Relaxed crystal structures

Na3BiO3 (I-43m), relaxed in r2SCAN:
{"group": "I-43m", "cell": {"a": 9.606}, "sites": [["Na", "24g", 0.1229, 0.1229, 0.4021], ["Bi", "8c", 0.3575, 0.3575, 0.3575], ["O", "24g", 0.1289, 0.1289, 0.6435]]}

NaBiO2 (C2/c), relaxed in r2SCAN:
{"group": "C2/c", "cell": {"a": 7.377, "b": 7.227, "c": 5.885, "beta": 127.66}, "sites": [["Na", "4e", 0, 0.6275, 0.25], ["Bi", "4e", 0, 0.118, 0.25], ["O", "8f", 0.2113, 0.9236, 0.2491]]}

Na3BiO4 (P2/c), relaxed in r2SCAN:
{"group": "P2/c", "cell": {"a": 5.84, "b": 6.676, "c": 5.652, "beta": 109.82}, "sites": [["Bi", "2e", 0, 0.137, 0.25], ["Na", "2e", 0, 0.6183, 0.25], ["Na", "2f", 0.5, 0.8712, 0.25], ["Na", "2f", 0.5, 0.3978, 0.25], ["O", "4g", 0.2085, 0.1011, -0.0014], ["O", "4g", 0.2356, 0.3462, 0.4684]]}

Na2LaBiO4 (P2/c), relaxed in r2SCAN:
{"group": "P2/c", "cell": {"a": 6.812, "b": 6.813, "c": 6.325, "beta": 122.5}, "sites": [["Na", "2e", 0, 0.6267, 0.25], ["Na", "2f", 0.5, 0.1263, 0.25], ["Bi", "2e", 0, 0.1251, 0.25], ["La", "2f", 0.5, 0.6303, 0.25], ["O", "4g", 0.2276, 0.8785, 0.2063], ["O", "4g", 0.7276, 0.3754, 0.2057]]}

NaBiO2 (Ibam), relaxed in r2SCAN:
{"group": "Ibam", "cell": {"a": 19.166, "b": 6.124, "c": 4.778}, "sites": [["Na", "8f", 0.2494, 0, 0.25], ["Bi", "8j", 0.086, 0.2132, 0], ["O", "8j", 0.191, 0.2515, 0], ["O", "8j", 0.085, 0.8705, 0]]}

NaBiO2 (P21/c), relaxed in r2SCAN:
{"group": "P2_1/c", "cell": {"a": 9.081, "b": 6.005, "c": 5.684, "beta": 87.94}, "sites": [["Na", "4e", 0.4872, 0.254, -0.0019], ["Bi", "4e", 0.1726, 0.4658, 0.2559], ["O", "4e", 0.3917, 0.516, 0.2625], ["O", "4e", 0.182, 0.1448, 0.4043]]}

Na3BiO4 (Pmn21), relaxed in r2SCAN:
{"group": "Pmn2_1", "cell": {"a": 7.427, "b": 6.411, "c": 5.604}, "sites": [["Na", "4b", 0.2455, 0.3327, 0.99], ["Na", "2a", 0.5, 0.8309, 0.9894], ["Bi", "2a", 0, 0.8329, 0.004], ["O", "4b", 0.2224, 0.681, 0.8998], ["O", "2a", 0, 0.1314, 0.9], ["O", "2a", 0.5, 0.1719, 0.8614]]}

Na2AcBiO4 (C2), relaxed in r2SCAN:
{"group": "C2", "cell": {"a": 7.167, "b": 7.119, "c": 6.234, "beta": 125.2}, "sites": [["Bi", "2a", 0, 0.118, 0], ["Na", "2a", 0, 0.6318, 0], ["Ac", "2b", 0, 0.8732, 0.5], ["Na", "2b", 0, 0.377, 0.5], ["O", "4c", 0.2114, 0.916, 0.9904], ["O", "4c", 0.236, 0.1202, 0.4731]]}
